Relaxed crystal structures

SrMg9In3 (C2/m), relaxed in r2SCAN:
{"group": "C2/m", "cell": {"a": 6.024, "b": 14.504, "c": 7.87, "beta": 112.37}, "sites": [["Sr", "2a", 0, 0, 0], ["Mg", "2c", 0, 0, 0.5], ["Mg", "8j", 0.1088, 0.391, 0.2166], ["Mg", "8j", 0.1721, 0.178, 0.3554], ["In", "2d", 0, 0.5, 0.5], ["In", "4e", 0.25, 0.25, 0]]}

Li9BaPd3 (C2/m), relaxed in r2SCAN:
{"group": "C2/m", "cell": {"a": 5.514, "b": 13.369, "c": 6.891, "beta": 109.2}, "sites": [["Li", "2a", 0, 0, 0], ["Li", "8j", 0.1175, 0.1231, 0.7274], ["Li", "8j", 0.136, 0.3184, 0.8379], ["Ba", "2d", 0, 0.5, 0.5], ["Pd", "2b", 0, 0.5, 0], ["Pd", "4f", 0.25, 0.25, 0.5]]}

SrMg9Cu3 (C2/m), relaxed in r2SCAN:
{"group": "C2/m", "cell": {"a": 5.485, "b": 14.381, "c": 7.172, "beta": 108.13}, "sites": [["Sr", "2a", 0, 0, 0], ["Mg", "2c", 0, 0, 0.5], ["Mg", "8j", 0.0859, 0.3864, 0.22], ["Mg", "8j", 0.1426, 0.1827, 0.3314], ["Cu", "2d", 0, 0.5, 0.5], ["Cu", "4e", 0.25, 0.25, 0]]}
